Relaxed structures from a DFT study of P substituting for Ru at the coincidence interface of RuAl(110) with Ti-terminated TiN(111)

They can include metastable forms and reference structures, such as a clean host or a free molecule. Learned potentials proposed many of the starting structures, and made any amorphous part.

A periodic cell (Al78N63PRu77Ti84), relaxed in r2SCAN with the first 68 atoms held:
303
Lattice="-2.9827 8.4365 0 -17.8964 -4.2182 0 0.049 0.2962 22.4024" pbc="T T T"
N -12.57 -0.913 18.349
N -15.535 -0.338 18.343
N -14.607 4.693 18.337
N -14.542 -3.151 18.364
N -17.485 -2.55 18.403
N -9.612 -1.518 18.416
N -18.515 0.248 18.357
N -7.617 0.705 18.439
N -10.617 1.309 18.4
N -13.598 1.882 18.378
N -16.556 2.457 18.387
N -19.497 3.048 18.406
N -8.658 3.514 18.415
N -11.647 4.104 18.364
N -3.623 5.074 18.389
N -6.622 5.694 18.447
N -4.571 7.875 18.431
N -4.587 0.071 18.464
N -2.596 2.283 18.455
N -5.631 2.909 18.454
N -9.627 6.313 18.472
Ti -12.896 -2.577 19.523
Ti -15.791 -1.997 19.533
Ti -11.995 2.434 19.497
Ti -0.883 2.808 19.515
Ti -14.958 3.036 19.514
Ti -12.997 5.222 19.54
Ti -4.922 6.165 19.546
Ti -7.98 -0.923 19.558
Ti -10.929 -0.317 19.562
Ti -13.887 0.222 19.587
Ti -2.849 0.608 19.623
Ti -16.855 0.752 19.596
Ti -5.904 1.201 19.615
Ti -8.972 1.828 19.593
Ti -3.946 3.429 19.582
Ti -17.883 3.623 19.553
Ti -7.011 4.033 19.61
Ti -10.038 4.619 19.611
Ti -1.94 5.539 19.564
Ti -7.95 6.827 19.589
Ti -2.895 8.449 19.572
Ru -15.34 4.634 21.64
Ru -18.453 4.808 21.649
Ru -12.335 0.42 21.672
Ru -9.36 0.365 21.673
Ru -15.378 0.53 21.69
Ru -18.414 0.641 21.697
Ru -0.652 0.641 21.748
Ru -12.19 4.625 21.726
Ru -3.452 4.836 21.716
Ru -6.486 0.363 21.788
Ru -9.165 4.659 21.817
Ru -6.302 4.822 21.774
Al -10.859 -1.746 21.929
Al -13.932 -1.593 21.899
Al -17.003 -1.483 21.92
Ru -3.638 0.549 21.852
Al -13.752 2.548 21.922
Al -10.732 2.527 21.921
Al -16.845 2.63 21.941
Al -7.798 2.546 21.99
Al -4.996 2.647 22.024
Al -2.088 2.718 21.974
Al -19.919 2.755 21.967
Al -10.791 6.669 22.092
Al -4.99 6.977 22.1
Al -7.888 6.814 22.215
Al -16.975 -3.94 1.526
Ru -15.464 -1.865 1.519
Ru -12.439 -1.921 1.518
Al -13.929 0.2 1.493
Al -10.927 0.168 1.513
Al -16.957 0.259 1.504
Ru -15.415 2.324 1.538
Al -16.935 4.446 1.488
Al -13.908 4.393 1.51
Al -2.056 4.494 1.539
Ru -9.443 -1.95 1.599
Ru -18.468 -1.828 1.569
Al -7.981 0.185 1.607
Al -2.076 0.278 1.613
Ru -12.404 2.285 1.56
Ru -9.437 2.29 1.605
Ru -6.488 2.322 1.647
Ru -18.445 2.374 1.554
Ru -3.543 2.366 1.619
Al -10.909 4.376 1.609
Al -4.997 4.463 1.622
Ru -3.531 6.609 1.636
Al -5.05 0.226 1.674
Al -7.931 4.415 1.672
Ru -9.464 6.502 1.738
Ru -6.484 6.574 1.74
Al -16.963 -1.866 3.634
Al -13.961 -1.879 3.616
Ru -15.464 0.239 3.6
Ru -12.457 0.223 3.618
Ru -18.465 0.25 3.634
Ru -15.45 4.441 3.622
Ru -18.442 4.456 3.622
Al -10.959 -1.893 3.659
Ru -9.483 0.216 3.687
Ru -3.547 0.235 3.745
Ru -0.559 0.248 3.674
Al -16.955 2.348 3.66
Al -13.959 2.332 3.667
Al -10.965 2.327 3.716
Al -19.937 2.358 3.72
Al -2.082 2.353 3.687
Ru -12.47 4.426 3.678
Ru -9.486 4.431 3.748
Ru -3.538 4.466 3.702
Ru -6.524 0.218 3.757
Al -7.997 2.33 3.772
Al -5.028 2.34 3.778
Ru -6.501 4.445 3.76
Al -11.001 6.542 3.793
Al -8.004 6.551 3.842
Al -5.015 6.567 3.807
Ru -18.51 -1.887 5.717
Ru -15.477 -1.877 5.701
Ru -12.448 -1.859 5.709
Al -16.99 0.237 5.697
Al -13.992 0.246 5.674
Al -19.944 4.446 5.747
Al -16.958 4.457 5.732
Al -2.059 0.213 5.817
Al -10.989 0.263 5.754
Ru -15.494 2.337 5.777
Ru -18.458 2.361 5.806
Ru -12.504 2.37 5.79
Al -14 4.454 5.775
Al -11.027 4.471 5.832
Al -2.061 4.458 5.778
Ru -9.535 -1.857 5.856
Al -8.036 0.245 5.857
Al -5.038 0.232 5.877
Ru -6.532 2.344 5.903
Ru -3.544 2.331 5.867
Ru -9.519 2.367 5.863
Al -5.028 4.443 5.86
Al -8.03 4.457 5.869
Ru -9.53 6.572 5.912
Ru -6.528 6.551 5.909
Ru -3.536 6.55 5.858
Al -17.071 -1.89 7.641
Al -13.905 -1.838 7.643
Ru -15.516 0.158 7.813
Ru -12.553 0.31 7.798
Ru -18.464 0.203 7.864
Ru -0.544 0.19 7.901
Al -19.925 2.313 7.934
Al -2.006 2.297 7.947
Al -17.005 2.362 7.882
Al -14.07 2.41 7.857
Al -11.082 2.426 7.938
Ru -15.538 4.496 7.917
Ru -12.569 4.531 7.95
Ru -18.468 4.564 7.926
Al -11.084 -1.811 7.95
Ru -3.518 0.21 7.981
Ru -9.581 0.293 7.95
Ru -6.55 0.262 8.005
Al -5.02 2.325 8.029
Al -8.073 2.376 8.023
Ru -6.559 4.446 7.983
Ru -3.526 4.404 7.957
Ru -9.576 4.5 7.981
Al -5.023 6.513 8.001
Al -11.069 6.625 8.022
Al -8.041 6.577 8.031
P -15.485 -1.884 9.565
Al -14.072 0.426 9.736
Al -17.012 0.271 9.803
Al -11.243 0.382 9.865
Al -19.922 4.256 9.906
Al -1.968 4.319 9.95
Al -16.97 4.407 9.947
Al -1.886 0.113 9.988
Al -4.963 0.215 10.019
Al -8.087 0.356 9.995
Al -5.061 4.406 9.977
Al -8.147 4.493 10.013
Al -14.166 4.616 9.988
Al -11.16 4.563 10.017
Ru -18.055 -1.966 10.085
Ru -12.903 -1.712 10.099
Ru -12.741 2.5 10.123
Ru -18.495 2.309 10.197
Ru -15.615 2.299 10.155
Ru -9.724 2.405 10.207
Ru -3.504 6.396 10.201
Ru -6.52 6.522 10.229
Ru -9.697 -1.694 10.272
Ru -3.355 2.241 10.255
Ru -6.545 2.395 10.282
Ru -9.593 6.645 10.259
Ti -15.857 -2.023 12.182
Ti -12.827 -2.641 12.331
Ti -11.77 2.426 12.307
Ti -0.99 2.815 12.319
Ti -14.781 3.005 12.318
Ti -4.969 6.296 12.317
Ti -7.932 6.833 12.338
Ti -7.882 -1.069 12.372
Ti -10.784 -0.461 12.37
Ti -13.801 0.238 12.358
Ti -3.048 0.616 12.386
Ti -16.868 0.862 12.383
Ti -5.944 1.207 12.403
Ti -8.822 1.845 12.383
Ti -3.927 3.438 12.355
Ti -17.839 3.576 12.376
Ti -6.869 4.026 12.406
Ti -9.825 4.613 12.43
Ti -12.819 5.19 12.351
Ti -1.979 5.709 12.363
Ti -3.001 8.453 12.392
N -14.193 -1.479 13.42
N -17.197 -0.862 13.442
N -19.184 4.774 13.424
N -11.186 -2.096 13.492
N -9.207 0.143 13.517
N -12.166 0.734 13.464
N -1.334 1.164 13.485
N -15.173 1.339 13.478
N -4.291 1.773 13.547
N -18.186 1.952 13.535
N -13.149 3.529 13.527
N -2.305 3.989 13.502
N -16.16 4.119 13.487
N -5.263 4.595 13.527
N -8.222 5.176 13.546
N -11.195 5.744 13.528
N -3.298 6.798 13.548
N -6.268 -0.463 13.573
N -7.212 2.366 13.588
N -10.17 2.949 13.565
N -6.285 7.394 13.571
Ti -14.559 -3.142 14.645
Ti -15.538 -0.357 14.641
Ti -17.519 -2.531 14.652
Ti -9.549 -1.549 14.708
Ti -12.543 -0.944 14.677
Ti -18.54 0.281 14.697
Ti -10.552 1.274 14.703
Ti -13.514 1.854 14.679
Ti -2.613 2.292 14.707
Ti -16.504 2.462 14.692
Ti -19.498 3.104 14.704
Ti -11.537 4.089 14.738
Ti -14.539 4.684 14.702
Ti -3.619 5.125 14.714
Ti -6.595 5.712 14.727
Ti -9.559 6.295 14.739
Ti -4.605 7.931 14.738
Ti -4.625 0.085 14.774
Ti -7.597 0.681 14.753
Ti -5.585 2.895 14.76
Ti -8.549 3.501 14.773
N -12.888 -2.612 15.912
N -15.863 -2.017 15.907
N -10.903 -0.394 15.942
N -13.884 0.194 15.912
N -16.86 0.787 15.924
N -11.896 2.411 15.946
N -0.953 2.809 15.942
N -14.878 3.002 15.925
N -17.857 3.617 15.932
N -12.89 5.233 15.947
N -7.917 -0.988 15.989
N -2.955 0.622 15.989
N -5.934 1.227 16.011
N -8.913 1.822 15.987
N -3.946 3.427 15.98
N -6.928 4.043 16.003
N -9.91 4.642 15.989
N -1.95 5.628 15.95
N -4.941 6.249 15.984
N -7.92 6.851 16.009
N -2.946 8.448 15.95
Ti -14.204 -1.469 17.144
Ti -11.234 -2.057 17.176
Ti -17.196 -0.881 17.16
Ti -6.273 -0.448 17.245
Ti -9.272 0.164 17.219
Ti -12.252 0.755 17.189
Ti -1.282 1.139 17.224
Ti -15.216 1.338 17.191
Ti -18.192 1.918 17.2
Ti -7.261 2.356 17.244
Ti -10.264 2.962 17.193
Ti -13.258 3.554 17.154
Ti -2.306 3.939 17.206
Ti -16.226 4.157 17.159
Ti -5.298 4.565 17.237
Ti -19.189 4.755 17.19
Ti -11.261 5.782 17.229
Ti -3.264 6.752 17.21
Ti -6.256 7.378 17.247
Ti -4.259 1.754 17.27
Ti -8.29 5.194 17.259

A periodic cell (Al78N63PRu77Ti84), relaxed in r2SCAN with the first 68 atoms held:
303
Lattice="-2.9827 8.4365 0 -17.8964 -4.2182 0 0.049 0.2962 22.4024" pbc="T T T"
N -12.57 -0.913 18.349
N -15.535 -0.338 18.343
N -14.607 4.693 18.337
N -14.542 -3.151 18.364
N -17.485 -2.55 18.403
N -9.612 -1.518 18.416
N -18.515 0.248 18.357
N -7.617 0.705 18.439
N -10.617 1.309 18.4
N -13.598 1.882 18.378
N -16.556 2.457 18.387
N -19.497 3.048 18.406
N -8.658 3.514 18.415
N -11.647 4.104 18.364
N -3.623 5.074 18.389
N -6.622 5.694 18.447
N -4.571 7.875 18.431
N -4.587 0.071 18.464
N -2.596 2.283 18.455
N -5.631 2.909 18.454
N -9.627 6.313 18.472
Ti -12.896 -2.577 19.523
Ti -15.791 -1.997 19.533
Ti -11.995 2.434 19.497
Ti -0.883 2.808 19.515
Ti -14.958 3.036 19.514
Ti -12.997 5.222 19.54
Ti -4.922 6.165 19.546
Ti -7.98 -0.923 19.558
Ti -10.929 -0.317 19.562
Ti -13.887 0.222 19.587
Ti -2.849 0.608 19.623
Ti -16.855 0.752 19.596
Ti -5.904 1.201 19.615
Ti -8.972 1.828 19.593
Ti -3.946 3.429 19.582
Ti -17.883 3.623 19.553
Ti -7.011 4.033 19.61
Ti -10.038 4.619 19.611
Ti -1.94 5.539 19.564
Ti -7.95 6.827 19.589
Ti -2.895 8.449 19.572
Ru -15.34 4.634 21.64
Ru -18.453 4.808 21.649
Ru -12.335 0.42 21.672
Ru -9.36 0.365 21.673
Ru -15.378 0.53 21.69
Ru -18.414 0.641 21.697
Ru -0.652 0.641 21.748
Ru -12.19 4.625 21.726
Ru -3.452 4.836 21.716
Ru -6.486 0.363 21.788
Ru -9.165 4.659 21.817
Ru -6.302 4.822 21.774
Al -10.859 -1.746 21.929
Al -13.932 -1.593 21.899
Al -17.003 -1.483 21.92
Ru -3.638 0.549 21.852
Al -13.752 2.548 21.922
Al -10.732 2.527 21.921
Al -16.845 2.63 21.941
Al -7.798 2.546 21.99
Al -4.996 2.647 22.024
Al -2.088 2.718 21.974
Al -19.919 2.755 21.967
Al -10.791 6.669 22.092
Al -4.99 6.977 22.1
Al -7.888 6.814 22.215
Al -16.967 -3.946 1.53
Ru -15.46 -1.872 1.524
Ru -12.438 -1.93 1.524
Al -13.927 0.193 1.498
Al -10.927 0.159 1.516
Al -16.95 0.253 1.51
Ru -15.412 2.316 1.545
Al -16.931 4.44 1.494
Al -13.908 4.384 1.514
Al -2.049 4.489 1.539
Ru -9.445 -1.96 1.603
Ru -18.46 -1.834 1.573
Al -7.982 0.176 1.605
Al -2.069 0.273 1.613
Ru -12.403 2.275 1.563
Ru -9.436 2.281 1.604
Ru -6.486 2.314 1.644
Ru -18.44 2.368 1.558
Ru -3.54 2.359 1.616
Al -10.909 4.368 1.608
Al -4.993 4.457 1.618
Ru -3.525 6.604 1.636
Al -5.047 0.219 1.669
Al -7.927 4.407 1.667
Ru -9.461 6.493 1.734
Ru -6.48 6.567 1.737
Al -16.945 -1.878 3.65
Al -13.955 -1.894 3.632
Ru -18.456 0.237 3.638
Ru -15.454 0.224 3.615
Ru -12.455 0.204 3.628
Ru -18.432 4.444 3.632
Ru -15.447 4.424 3.635
Al -10.965 -1.91 3.678
Ru -9.481 0.198 3.687
Ru -6.517 0.205 3.748
Ru -3.542 0.223 3.738
Ru -0.549 0.238 3.675
Al -19.926 2.347 3.722
Al -16.946 2.332 3.673
Al -13.954 2.315 3.679
Al -10.963 2.31 3.72
Al -2.079 2.342 3.68
Ru -12.467 4.409 3.681
Ru -9.48 4.414 3.742
Ru -3.532 4.457 3.696
Al -7.992 2.314 3.765
Al -5.022 2.329 3.771
Ru -6.495 4.433 3.753
Al -10.991 6.525 3.783
Al -7.999 6.537 3.834
Al -5.008 6.556 3.801
Ru -18.514 -1.903 5.708
Ru -15.452 -1.897 5.737
Ru -12.462 -1.887 5.748
Al -16.981 0.215 5.704
Al -13.98 0.221 5.704
Ru -9.509 -1.882 5.844
Al -10.99 0.23 5.763
Al -8.018 0.225 5.841
Al -2.058 0.196 5.808
Ru -18.448 2.346 5.819
Ru -15.484 2.31 5.801
Ru -12.495 2.337 5.802
Al -19.929 4.433 5.753
Al -16.948 4.434 5.758
Al -13.99 4.431 5.783
Al -11.01 4.442 5.823
Al -5.019 4.429 5.849
Al -2.058 4.445 5.773
Al -5.03 0.215 5.865
Ru -9.505 2.341 5.856
Ru -6.522 2.329 5.893
Ru -3.539 2.317 5.861
Al -8.022 4.438 5.859
Ru -6.521 6.535 5.9
Ru -3.527 6.536 5.852
Ru -9.516 6.552 5.903
Al -17.099 -1.915 7.627
Al -13.888 -1.876 7.778
Ru -15.522 0.12 7.84
Ru -12.536 0.257 7.834
Al -11.007 -1.854 7.91
Ru -18.469 0.189 7.86
Ru -0.548 0.16 7.885
Ru -9.541 0.273 7.929
Al -19.92 2.296 7.936
Al -16.992 2.342 7.908
Al -14.058 2.346 7.881
Al -2.016 2.278 7.946
Al -11.06 2.385 7.93
Ru -3.524 4.39 7.95
Ru -15.508 4.465 7.94
Ru -12.534 4.475 7.936
Ru -6.534 0.244 7.99
Ru -3.517 0.194 7.971
Al -5.018 2.31 8.021
Al -8.052 2.361 8.012
Ru -6.547 4.432 7.969
Ru -18.461 4.545 7.957
Ru -9.556 4.475 7.972
Al -5.019 6.495 7.994
Al -11.037 6.592 8.015
Al -8.029 6.558 8.025
P -15.719 -1.963 9.61
Al -17.048 0.232 9.823
Al -14.055 0.225 9.769
Al -11.12 0.398 9.856
Al -19.95 4.219 9.906
Al -1.979 4.303 9.949
Al -1.899 0.094 9.978
Al -4.963 0.198 10.015
Al -8.054 0.342 9.987
Al -5.061 4.394 9.972
Al -16.922 4.457 9.976
Al -14.088 4.513 9.968
Al -11.152 4.521 10.012
Al -8.121 4.488 10.001
Ru -18.137 -2.01 10.059
Ru -12.728 2.403 10.119
Ru -12.449 -1.739 10.152
Ru -15.587 2.222 10.176
Ru -18.478 2.304 10.2
Ru -9.688 2.415 10.2
Ru -3.499 6.374 10.2
Ru -6.504 6.513 10.223
Ru -9.577 -1.74 10.254
Ru -3.393 2.231 10.254
Ru -6.543 2.386 10.273
Ru -9.551 6.619 10.254
Ti -15.878 -2.014 12.16
Ti -12.871 -2.61 12.335
Ti -11.776 2.443 12.308
Ti -0.988 2.831 12.323
Ti -14.796 3.012 12.325
Ti -12.838 5.215 12.34
Ti -4.972 6.298 12.316
Ti -7.937 6.835 12.332
Ti -7.901 -1.064 12.361
Ti -10.823 -0.453 12.374
Ti -13.799 0.26 12.37
Ti -3.048 0.62 12.378
Ti -16.866 0.884 12.388
Ti -5.941 1.207 12.399
Ti -8.823 1.844 12.381
Ti -3.93 3.442 12.352
Ti -17.847 3.593 12.367
Ti -6.87 4.026 12.406
Ti -9.829 4.622 12.42
Ti -1.98 5.719 12.357
Ti -3.015 8.461 12.391
N -14.216 -1.455 13.415
N -17.201 -0.849 13.441
N -19.194 4.782 13.42
N -11.197 -2.089 13.495
N -9.214 0.143 13.512
N -12.163 0.747 13.469
N -1.338 1.173 13.485
N -15.179 1.351 13.484
N -4.29 1.776 13.546
N -18.191 1.963 13.537
N -13.154 3.54 13.521
N -2.308 3.996 13.499
N -16.168 4.129 13.49
N -5.265 4.598 13.525
N -8.225 5.177 13.541
N -11.201 5.748 13.523
N -3.301 6.803 13.547
N -6.269 -0.462 13.568
N -7.213 2.367 13.584
N -10.17 2.955 13.561
N -6.286 7.397 13.569
Ti -14.561 -3.133 14.639
Ti -15.542 -0.351 14.639
Ti -17.522 -2.522 14.652
Ti -9.55 -1.543 14.711
Ti -12.545 -0.937 14.684
Ti -18.544 0.29 14.698
Ti -7.597 0.682 14.749
Ti -10.552 1.277 14.7
Ti -13.517 1.863 14.681
Ti -2.615 2.296 14.707
Ti -16.512 2.475 14.696
Ti -19.5 3.111 14.702
Ti -11.543 4.095 14.734
Ti -14.54 4.691 14.697
Ti -3.62 5.129 14.711
Ti -6.598 5.715 14.725
Ti -9.56 6.299 14.735
Ti -4.607 7.936 14.738
Ti -4.625 0.087 14.77
Ti -5.587 2.897 14.759
Ti -8.552 3.504 14.771
N -12.893 -2.608 15.913
N -15.866 -2.011 15.907
N -10.905 -0.39 15.943
N -13.888 0.2 15.914
N -16.863 0.792 15.925
N -11.896 2.415 15.944
N -0.956 2.813 15.942
N -14.88 3.008 15.925
N -17.862 3.623 15.932
N -12.893 5.235 15.945
N -1.953 5.633 15.95
N -2.949 8.452 15.949
N -7.919 -0.987 15.986
N -2.956 0.625 15.988
N -5.935 1.228 16.009
N -8.913 1.824 15.985
N -3.947 3.43 15.979
N -6.93 4.045 16
N -9.912 4.644 15.986
N -4.942 6.251 15.982
N -7.922 6.852 16.006
Ti -14.207 -1.467 17.144
Ti -11.235 -2.056 17.175
Ti -17.198 -0.879 17.159
Ti -6.274 -0.448 17.242
Ti -9.273 0.166 17.219
Ti -12.252 0.757 17.189
Ti -1.283 1.14 17.224
Ti -15.217 1.34 17.192
Ti -18.194 1.919 17.2
Ti -7.262 2.357 17.243
Ti -10.265 2.963 17.193
Ti -13.259 3.556 17.155
Ti -2.306 3.94 17.205
Ti -16.227 4.16 17.157
Ti -5.299 4.566 17.236
Ti -19.19 4.757 17.188
Ti -11.262 5.782 17.227
Ti -3.264 6.753 17.21
Ti -6.258 7.379 17.245
Ti -4.26 1.755 17.269
Ti -8.29 5.195 17.259

A slab (Al78N63PRu77Ti84, net moment 13.3 μB), relaxed in r2SCAN with the first 68 atoms held:
303
Lattice="-2.9827 8.4365 0 -17.8964 -4.2182 0 0 0 33.09" pbc="T T F"
N -14.542 -3.151 12.512
N -12.57 -0.913 12.497
N -15.535 -0.338 12.491
N -18.515 0.248 12.505
N -10.617 1.309 12.548
N -13.598 1.882 12.526
N -16.556 2.457 12.535
N -11.647 4.104 12.512
N -14.607 4.693 12.485
N -3.623 5.074 12.537
N -17.485 -2.55 12.551
N -9.612 -1.518 12.564
N -4.587 0.071 12.612
N -7.617 0.705 12.587
N -2.596 2.283 12.603
N -5.631 2.909 12.602
N -19.497 3.048 12.554
N -8.658 3.514 12.564
N -6.622 5.694 12.595
N -9.627 6.313 12.62
N -4.571 7.875 12.579
Ti -11.995 2.434 13.645
Ti -12.896 -2.577 13.671
Ti -15.791 -1.997 13.681
Ti -18.78 -1.41 13.663
Ti -7.98 -0.923 13.706
Ti -10.929 -0.317 13.71
Ti -13.887 0.222 13.735
Ti -16.855 0.752 13.744
Ti -19.837 1.321 13.712
Ti -8.972 1.828 13.741
Ti -14.958 3.036 13.662
Ti -3.946 3.429 13.73
Ti -17.883 3.623 13.701
Ti -20.792 4.231 13.72
Ti -12.997 5.222 13.688
Ti -4.922 6.165 13.694
Ti -7.95 6.827 13.738
Ti -2.849 0.608 13.771
Ti -5.904 1.201 13.764
Ti -7.011 4.033 13.758
Ti -10.038 4.619 13.76
Ru -15.47 -3.628 15.797
Ru -12.335 0.42 15.821
Ru -9.36 0.365 15.821
Ru -15.378 0.53 15.838
Ru -18.414 0.641 15.845
Ru -15.34 4.634 15.788
Ru -6.486 0.363 15.936
Ru -0.652 0.641 15.897
Ru -12.19 4.625 15.875
Ru -6.302 4.822 15.922
Ru -3.452 4.836 15.864
Al -13.932 -1.593 16.047
Ru -3.638 0.549 16
Ru -9.165 4.659 15.965
Al -10.859 -1.746 16.077
Al -17.003 -1.483 16.068
Al -13.752 2.548 16.07
Al -10.732 2.527 16.069
Al -7.798 2.546 16.138
Al -16.845 2.63 16.089
Al -2.088 2.718 16.123
Al -19.919 2.755 16.115
Al -7.808 -1.767 16.24
Al -4.996 2.647 16.172
Al -4.99 6.977 16.248
Al -7.888 6.814 16.363
P -9.532 -1.346 4.753
Ti -17.893 -4.203 6.531
Ti -12.916 -2.588 6.503
Ti -15.891 -1.997 6.508
Ti -18.882 -1.391 6.532
Ti -7.943 -0.975 6.516
Ti -10.892 -0.385 6.489
Ti -13.897 0.228 6.508
Ti -16.895 0.819 6.506
Ti -19.877 1.417 6.532
Ti -8.915 1.839 6.524
Ti -11.903 2.443 6.521
Ti -14.89 3.043 6.507
Ti -17.886 3.639 6.51
Ti -9.898 4.645 6.543
Ti -12.891 5.288 6.479
Ti -4.954 6.247 6.549
Ti -2.972 0.622 6.552
Ti -5.943 1.23 6.557
Ti -3.966 3.44 6.551
Ti -6.95 4.042 6.559
Ti -7.931 6.865 6.562
N -16.226 -3.674 7.631
N -11.246 -2.052 7.614
N -14.231 -1.454 7.619
N -17.217 -0.862 7.63
N -12.259 0.778 7.627
N -15.23 1.355 7.617
N -18.215 1.954 7.63
N -10.247 2.974 7.642
N -13.239 3.563 7.614
N -16.223 4.168 7.616
N -11.241 5.786 7.636
N -6.25 -0.432 7.68
N -9.254 0.166 7.655
N -1.311 1.15 7.658
N -4.288 1.76 7.677
N -7.274 2.369 7.671
N -2.307 3.96 7.657
N -5.292 4.571 7.671
N -8.265 5.185 7.676
N -3.298 6.775 7.658
N -6.279 7.386 7.679
Ti -14.565 -3.139 8.824
Ti -17.544 -2.545 8.847
Ti -9.591 -1.519 8.838
Ti -12.573 -0.917 8.825
Ti -15.562 -0.327 8.829
Ti -18.541 0.273 8.847
Ti -10.595 1.298 8.847
Ti -13.575 1.893 8.826
Ti -16.557 2.483 8.827
Ti -11.594 4.11 8.846
Ti -14.564 4.704 8.826
Ti -4.618 0.088 8.901
Ti -7.593 0.693 8.88
Ti -2.626 2.28 8.877
Ti -5.611 2.892 8.889
Ti -19.533 3.083 8.85
Ti -8.601 3.504 8.88
Ti -3.631 5.094 8.872
Ti -6.611 5.706 8.887
Ti -9.591 6.322 8.875
Ti -4.618 7.908 8.876
N -12.903 -2.597 10.069
N -15.879 -2.009 10.082
N -18.863 -1.41 10.104
N -7.936 -0.978 10.124
N -10.922 -0.377 10.088
N -13.902 0.212 10.072
N -2.958 0.611 10.14
N -16.878 0.803 10.079
N -5.949 1.226 10.148
N -19.859 1.404 10.101
N -8.937 1.831 10.115
N -11.922 2.433 10.082
N -14.907 3.022 10.07
N -3.963 3.416 10.127
N -17.877 3.614 10.082
N -6.954 4.035 10.137
N -20.851 4.217 10.107
N -9.937 4.65 10.116
N -12.914 5.247 10.085
N -4.95 6.236 10.129
N -7.937 6.849 10.146
Ti -16.206 -3.686 11.35
Ti -11.242 -2.05 11.323
Ti -14.214 -1.462 11.311
Ti -17.206 -0.879 11.326
Ti -12.261 0.762 11.334
Ti -15.224 1.346 11.342
Ti -10.279 2.972 11.344
Ti -13.266 3.564 11.31
Ti -16.226 4.16 11.312
Ti -6.28 -0.45 11.39
Ti -9.279 0.168 11.357
Ti -1.287 1.131 11.379
Ti -4.271 1.754 11.418
Ti -18.196 1.917 11.352
Ti -7.279 2.361 11.391
Ti -2.309 3.938 11.36
Ti -5.303 4.562 11.387
Ti -8.297 5.195 11.406
Ti -11.268 5.785 11.37
Ti -3.272 6.752 11.366
Ti -6.266 7.378 11.399
Al -16.865 4.733 18.047
Al -16.899 -3.65 18.084
Ru -15.394 -1.576 18.086
Ru -12.376 -1.637 18.085
Ru -18.389 -1.536 18.132
Al -10.866 0.449 18.077
Al -16.878 0.547 18.07
Al -13.857 0.485 18.063
Ru -15.346 2.605 18.096
Ru -12.338 2.563 18.107
Ru -9.37 2.567 18.145
Ru -18.371 2.664 18.111
Al -13.842 4.674 18.064
Al -1.973 4.785 18.097
Ru -9.386 -1.672 18.153
Al -7.919 0.465 18.156
Al -4.972 0.512 18.222
Al -1.992 0.568 18.168
Ru -6.416 2.604 18.186
Ru -3.46 2.655 18.173
Al -10.842 4.657 18.155
Al -7.858 4.698 18.212
Al -4.913 4.751 18.165
Ru -3.454 6.901 18.18
Ru -9.398 6.781 18.281
Ru -6.411 6.862 18.278
Al -16.865 -1.58 20.225
Al -13.879 -1.603 20.201
Al -10.889 -1.625 20.247
Ru -18.356 0.534 20.215
Ru -15.367 0.512 20.196
Ru -12.376 0.488 20.211
Ru -9.407 0.479 20.245
Ru -0.455 0.542 20.24
Al -16.857 2.627 20.215
Al -13.861 2.599 20.22
Ru -18.351 4.744 20.196
Ru -15.362 4.717 20.194
Ru -12.386 4.691 20.232
Al -7.939 -1.631 20.325
Ru -6.437 0.489 20.291
Ru -3.442 0.525 20.288
Al -19.839 2.644 20.26
Al -10.882 2.589 20.256
Al -7.913 2.597 20.291
Al -4.929 2.621 20.297
Al -1.951 2.641 20.269
Ru -9.395 4.694 20.288
Ru -6.402 4.724 20.288
Ru -3.43 4.748 20.255
Al -4.909 6.855 20.328
Al -7.906 6.827 20.357
Al -16.854 -3.698 22.33
Ru -15.369 -1.596 22.331
Ru -12.394 -1.609 22.334
Al -16.857 0.516 22.316
Al -13.879 0.506 22.314
Ru -18.347 2.625 22.35
Ru -15.366 2.616 22.331
Al -16.861 4.726 22.31
Al -13.874 4.718 22.336
Al -1.937 4.735 22.347
Ru -18.344 -1.588 22.359
Ru -9.414 -1.616 22.416
Al -10.892 0.492 22.353
Al -7.931 0.492 22.388
Al -4.928 0.506 22.386
Al -1.934 0.519 22.366
Ru -12.384 2.604 22.351
Ru -9.406 2.607 22.386
Ru -6.42 2.611 22.399
Ru -3.431 2.623 22.391
Al -10.907 4.715 22.371
Al -7.903 4.718 22.386
Al -4.914 4.73 22.379
Ru -9.407 6.825 22.412
Ru -6.406 6.838 22.418
Ru -3.423 6.846 22.392
Al -13.887 -1.601 24.431
Ru -18.342 0.513 24.436
Ru -15.375 0.509 24.422
Ru -12.398 0.501 24.427
Al -16.856 2.62 24.44
Al -13.894 2.61 24.448
Ru -18.352 4.728 24.426
Ru -15.378 4.727 24.419
Al -16.851 -1.599 24.456
Al -10.93 -1.605 24.458
Al -7.903 -1.611 24.499
Ru -9.41 0.49 24.525
Ru -6.415 0.497 24.471
Ru -3.422 0.513 24.471
Ru -0.442 0.515 24.451
Al -19.832 2.619 24.475
Al -10.901 2.61 24.481
Al -7.901 2.614 24.498
Al -4.922 2.613 24.492
Al -1.93 2.62 24.477
Ru -12.396 4.724 24.508
Ru -9.401 4.72 24.463
Ru -6.405 4.722 24.48
Ru -3.423 4.725 24.463
Al -7.9 6.83 24.497
Al -4.914 6.837 24.508
Al -16.841 -3.711 26.531
Ru -15.357 -1.597 26.546
Ru -12.436 -1.598 26.525
Al -16.858 0.495 26.522
Al -13.894 0.539 26.515
Al -7.843 0.54 26.542
Al -10.987 0.56 26.524
Ru -15.397 2.606 26.549
Al -16.875 4.711 26.512
Al -13.967 4.699 26.511
Al -10.833 4.675 26.533
Al -1.925 4.726 26.542
Ru -18.334 -1.604 26.562
Al -4.905 0.522 26.552
Al -1.93 0.502 26.55
Ru -18.34 2.611 26.552
Ru -9.395 2.571 26.579
Ru -6.388 2.627 26.594
Ru -3.415 2.623 26.575
Ru -12.42 2.66 26.556
Al -7.905 4.693 26.554
Al -4.905 4.738 26.559
Ru -9.367 6.827 26.566
Ru -6.419 6.829 26.592
Ru -3.418 6.839 26.582
